Relaxed structures from a DFT study of CH2CHCH2 adsorbed on Ru(0001)

They can include metastable forms and reference structures, such as a clean host or a free molecule. Learned potentials proposed many of the starting structures, and made any amorphous part.

A slab (C3H5Ru64), relaxed in rev-vdW-DF2 with the first 32 atoms held:
72
Lattice="10.8425 0 0 -5.4212 9.3898 0 0 0 22.5" pbc="T T F"
Ru 0 1.565 6
Ru 2.711 1.565 6
Ru 5.421 1.565 6
Ru 8.132 1.565 6
Ru -1.355 3.912 6
Ru 1.355 3.912 6
Ru 4.066 3.912 6
Ru 6.777 3.912 6
Ru -2.711 6.26 6
Ru 0 6.26 6
Ru 2.711 6.26 6
Ru 5.421 6.26 6
Ru -4.066 8.607 6
Ru -1.355 8.607 6
Ru 1.355 8.607 6
Ru 4.066 8.607 6
Ru 1.355 0.783 8.138
Ru 4.066 0.783 8.138
Ru 6.777 0.783 8.138
Ru 9.487 0.783 8.138
Ru 0 3.13 8.138
Ru 2.711 3.13 8.138
Ru 5.421 3.13 8.138
Ru 8.132 3.13 8.138
Ru -1.355 5.477 8.138
Ru 1.355 5.477 8.138
Ru 4.066 5.477 8.138
Ru 6.777 5.477 8.138
Ru -2.711 7.825 8.138
Ru 0 7.825 8.138
Ru 2.711 7.825 8.138
Ru 5.421 7.825 8.138
Ru 0.006 1.56 10.26
Ru 2.715 1.561 10.271
Ru 5.43 1.557 10.275
Ru 8.131 1.565 10.278
Ru -1.345 3.909 10.274
Ru 1.363 3.907 10.262
Ru 4.071 3.909 10.28
Ru 6.788 3.908 10.275
Ru -2.704 6.255 10.266
Ru 0.007 6.256 10.27
Ru 2.719 6.256 10.262
Ru 5.427 6.258 10.271
Ru -4.062 8.605 10.254
Ru -1.348 8.604 10.266
Ru 1.364 8.6 10.274
Ru 4.073 8.605 10.26
Ru 4.087 0.78 12.326
Ru 6.775 0.775 12.333
Ru 9.458 0.799 12.345
Ru 2.726 3.145 12.329
Ru 5.424 3.129 12.332
Ru 8.138 3.135 12.333
Ru -0.006 3.162 12.322
Ru -1.351 5.48 12.335
Ru 1.359 5.475 12.331
Ru 4.06 5.457 12.328
Ru 6.789 5.46 12.326
Ru -2.676 7.805 12.317
Ru 0 7.82 12.335
Ru 2.68 7.813 12.322
Ru 1.374 0.79 12.376
Ru 5.424 7.804 12.376
C 0.002 -0.001 14.354
H 9.869 0.563 14.404
C 1.188 0.792 14.535
C 5.33 7.965 14.534
H 1.037 1.821 14.877
H 4.363 7.582 14.877
H 2.044 0.292 15.003
H 6.19 7.474 15.003

A slab (C3H5Ru64), relaxed in rev-vdW-DF2 with the first 32 atoms held:
72
Lattice="10.8425 0 0 -5.4212 9.3898 0 0 0 22.5" pbc="T T F"
Ru 0 1.565 6
Ru 2.711 1.565 6
Ru 5.421 1.565 6
Ru 8.132 1.565 6
Ru -1.355 3.912 6
Ru 1.355 3.912 6
Ru 4.066 3.912 6
Ru 6.777 3.912 6
Ru -2.711 6.26 6
Ru 0 6.26 6
Ru 2.711 6.26 6
Ru 5.421 6.26 6
Ru -4.066 8.607 6
Ru -1.355 8.607 6
Ru 1.355 8.607 6
Ru 4.066 8.607 6
Ru 1.355 0.783 8.138
Ru 4.066 0.783 8.138
Ru 6.777 0.783 8.138
Ru 9.487 0.783 8.138
Ru 0 3.13 8.138
Ru 2.711 3.13 8.138
Ru 5.421 3.13 8.138
Ru 8.132 3.13 8.138
Ru -1.355 5.477 8.138
Ru 1.355 5.477 8.138
Ru 4.066 5.477 8.138
Ru 6.777 5.477 8.138
Ru -2.711 7.825 8.138
Ru 0 7.825 8.138
Ru 2.711 7.825 8.138
Ru 5.421 7.825 8.138
Ru -0.006 1.568 10.25
Ru 2.722 1.566 10.266
Ru 5.43 1.557 10.274
Ru 8.135 1.564 10.268
Ru -1.353 3.91 10.268
Ru 1.359 3.907 10.27
Ru 4.073 3.912 10.28
Ru 6.786 3.907 10.278
Ru -2.7 6.256 10.274
Ru 0.008 6.254 10.265
Ru 2.72 6.254 10.268
Ru 5.425 6.254 10.28
Ru -4.061 8.597 10.266
Ru -1.354 8.607 10.263
Ru 1.365 8.604 10.265
Ru 4.073 8.607 10.27
Ru 4.101 0.768 12.323
Ru 6.78 0.78 12.329
Ru 5.435 3.121 12.332
Ru 8.117 3.139 12.328
Ru -1.352 5.475 12.329
Ru 1.36 5.512 12.327
Ru 4.067 5.477 12.331
Ru 6.791 5.47 12.332
Ru -2.68 7.801 12.323
Ru 0.003 7.824 12.326
Ru 2.683 7.803 12.327
Ru 9.457 0.748 12.362
Ru 1.379 0.769 12.37
Ru 2.72 3.149 12.359
Ru 0.015 3.173 12.362
Ru 5.409 7.807 12.359
C -0.021 0.128 14.158
C 1.235 2.302 14.157
H 9.842 0.685 14.349
H 0.265 2.874 14.349
C 1.172 0.889 14.483
H 2.076 2.856 14.619
H 5.339 8.514 14.622
H 1.963 0.432 15.082

A slab (C3H5Ru64), relaxed in rev-vdW-DF2 with the first 32 atoms held:
72
Lattice="10.8425 0 0 -5.4212 9.3898 0 0 0 22.5" pbc="T T F"
Ru 0 1.565 6
Ru 2.711 1.565 6
Ru 5.421 1.565 6
Ru 8.132 1.565 6
Ru -1.355 3.912 6
Ru 1.355 3.912 6
Ru 4.066 3.912 6
Ru 6.777 3.912 6
Ru -2.711 6.26 6
Ru 0 6.26 6
Ru 2.711 6.26 6
Ru 5.421 6.26 6
Ru -4.066 8.607 6
Ru -1.355 8.607 6
Ru 1.355 8.607 6
Ru 4.066 8.607 6
Ru 1.355 0.783 8.138
Ru 4.066 0.783 8.138
Ru 6.777 0.783 8.138
Ru 9.487 0.783 8.138
Ru 0 3.13 8.138
Ru 2.711 3.13 8.138
Ru 5.421 3.13 8.138
Ru 8.132 3.13 8.138
Ru -1.355 5.477 8.138
Ru 1.355 5.477 8.138
Ru 4.066 5.477 8.138
Ru 6.777 5.477 8.138
Ru -2.711 7.825 8.138
Ru 0 7.825 8.138
Ru 2.711 7.825 8.138
Ru 5.421 7.825 8.138
Ru 1.356 3.906 10.246
Ru 0.004 1.559 10.272
Ru 2.72 1.568 10.268
Ru 5.429 1.561 10.265
Ru 8.137 1.561 10.268
Ru -1.353 3.906 10.272
Ru 4.071 3.908 10.261
Ru 6.783 3.905 10.277
Ru -2.705 6.254 10.271
Ru 0.015 6.257 10.267
Ru 2.714 6.258 10.261
Ru 5.431 6.257 10.271
Ru -4.06 8.604 10.269
Ru -1.347 8.604 10.277
Ru 1.363 8.605 10.264
Ru 4.069 8.604 10.276
Ru 1.353 0.742 12.322
Ru 4.08 0.763 12.326
Ru 6.775 0.78 12.338
Ru 9.488 0.778 12.334
Ru -0.028 3.109 12.346
Ru 5.441 3.13 12.327
Ru 8.131 3.129 12.335
Ru -1.384 5.489 12.32
Ru 4.102 5.497 12.315
Ru 6.777 5.47 12.334
Ru -2.705 7.823 12.328
Ru -0.007 7.843 12.327
Ru 2.724 7.837 12.328
Ru 5.419 7.823 12.333
Ru 2.717 3.114 12.375
Ru 1.35 5.484 12.374
H 0.438 3.381 14.443
C 1.411 3.937 14.38
C 2.601 3.146 14.54
C 1.333 5.364 14.539
H 2.46 2.12 14.895
H 0.379 5.763 14.897
H 3.465 3.652 14.984
H 2.209 5.851 14.981

A slab (C3H5Ru64), relaxed in rev-vdW-DF2 with the first 32 atoms held:
72
Lattice="10.8425 0 0 -5.4212 9.3898 0 0 0 22.5" pbc="T T F"
Ru 0 1.565 6
Ru 2.711 1.565 6
Ru 5.421 1.565 6
Ru 8.132 1.565 6
Ru -1.355 3.912 6
Ru 1.355 3.912 6
Ru 4.066 3.912 6
Ru 6.777 3.912 6
Ru -2.711 6.26 6
Ru 0 6.26 6
Ru 2.711 6.26 6
Ru 5.421 6.26 6
Ru -4.066 8.607 6
Ru -1.355 8.607 6
Ru 1.355 8.607 6
Ru 4.066 8.607 6
Ru 1.355 0.783 8.138
Ru 4.066 0.783 8.138
Ru 6.777 0.783 8.138
Ru 9.487 0.783 8.138
Ru 0 3.13 8.138
Ru 2.711 3.13 8.138
Ru 5.421 3.13 8.138
Ru 8.132 3.13 8.138
Ru -1.355 5.477 8.138
Ru 1.355 5.477 8.138
Ru 4.066 5.477 8.138
Ru 6.777 5.477 8.138
Ru -2.711 7.825 8.138
Ru 0 7.825 8.138
Ru 2.711 7.825 8.138
Ru 5.421 7.825 8.138
Ru -0.001 1.558 10.243
Ru 1.361 3.917 10.241
Ru 2.72 1.56 10.278
Ru 5.426 1.561 10.266
Ru 8.141 1.559 10.269
Ru -1.345 3.906 10.265
Ru 4.08 3.91 10.269
Ru 6.782 3.905 10.277
Ru -2.701 6.26 10.277
Ru 0.01 6.256 10.269
Ru 2.714 6.258 10.276
Ru 5.424 6.258 10.271
Ru -4.058 8.597 10.27
Ru -1.349 8.605 10.266
Ru 1.36 8.604 10.262
Ru 4.07 8.606 10.276
Ru 4.081 0.774 12.324
Ru 6.775 0.781 12.327
Ru 5.424 3.119 12.327
Ru 8.112 3.144 12.322
Ru -1.378 5.489 12.322
Ru 4.098 5.493 12.325
Ru 6.783 5.474 12.328
Ru -2.7 7.828 12.327
Ru 0 7.828 12.327
Ru 2.71 7.826 12.324
Ru 5.424 7.79 12.325
Ru 1.365 0.744 12.358
Ru 9.467 0.763 12.358
Ru -0.009 3.134 12.412
Ru 2.751 3.141 12.356
Ru 1.361 5.506 12.359
C 0.136 1.62 14.149
C 1.383 3.791 14.134
H 1.105 1.036 14.328
H 2.376 3.249 14.321
C 0.205 3.026 14.51
H 10.135 1.057 14.598
H 1.445 4.808 14.576
H -0.57 3.478 15.133

A slab (C3H5Ru64), relaxed in rev-vdW-DF2 with the first 32 atoms held:
72
Lattice="10.8425 0 0 -5.4212 9.3898 0 0 0 22.5" pbc="T T F"
Ru 0 1.565 6
Ru 2.711 1.565 6
Ru 5.421 1.565 6
Ru 8.132 1.565 6
Ru -1.355 3.912 6
Ru 1.355 3.912 6
Ru 4.066 3.912 6
Ru 6.777 3.912 6
Ru -2.711 6.26 6
Ru 0 6.26 6
Ru 2.711 6.26 6
Ru 5.421 6.26 6
Ru -4.066 8.607 6
Ru -1.355 8.607 6
Ru 1.355 8.607 6
Ru 4.066 8.607 6
Ru 1.355 0.783 8.138
Ru 4.066 0.783 8.138
Ru 6.777 0.783 8.138
Ru 9.487 0.783 8.138
Ru 0 3.13 8.138
Ru 2.711 3.13 8.138
Ru 5.421 3.13 8.138
Ru 8.132 3.13 8.138
Ru -1.355 5.477 8.138
Ru 1.355 5.477 8.138
Ru 4.066 5.477 8.138
Ru 6.777 5.477 8.138
Ru -2.711 7.825 8.138
Ru 0 7.825 8.138
Ru 2.711 7.825 8.138
Ru 5.421 7.825 8.138
Ru 6.778 3.91 10.24
Ru 0.008 1.562 10.257
Ru 2.713 1.561 10.265
Ru 5.43 1.563 10.261
Ru 8.143 1.555 10.26
Ru -1.343 3.896 10.262
Ru 1.354 3.903 10.275
Ru 4.073 3.909 10.274
Ru -2.704 6.263 10.276
Ru 0.012 6.264 10.267
Ru 2.724 6.255 10.272
Ru 5.43 6.259 10.284
Ru -4.054 8.602 10.274
Ru -1.35 8.602 10.265
Ru 1.36 8.607 10.272
Ru 4.078 8.6 10.277
Ru 1.356 0.788 12.331
Ru 4.063 0.781 12.328
Ru 6.773 0.761 12.32
Ru 9.49 0.758 12.321
Ru 2.714 3.123 12.325
Ru 5.395 3.121 12.321
Ru -1.304 5.497 12.346
Ru 1.403 5.502 12.316
Ru 4.063 5.478 12.332
Ru 0.012 7.845 12.327
Ru 2.718 7.831 12.331
Ru 5.431 7.827 12.334
Ru -2.707 7.851 12.331
Ru 8.102 3.105 12.396
Ru -0.003 3.177 12.403
Ru 6.769 5.468 12.355
C -0.905 4.166 14.216
C 7.397 3.953 14.315
H -1.065 5.296 14.325
H 7.314 5.071 14.406
C 8.717 3.399 14.479
H 6.568 3.438 14.811
H -0.033 3.95 14.853
H 8.816 2.456 15.024
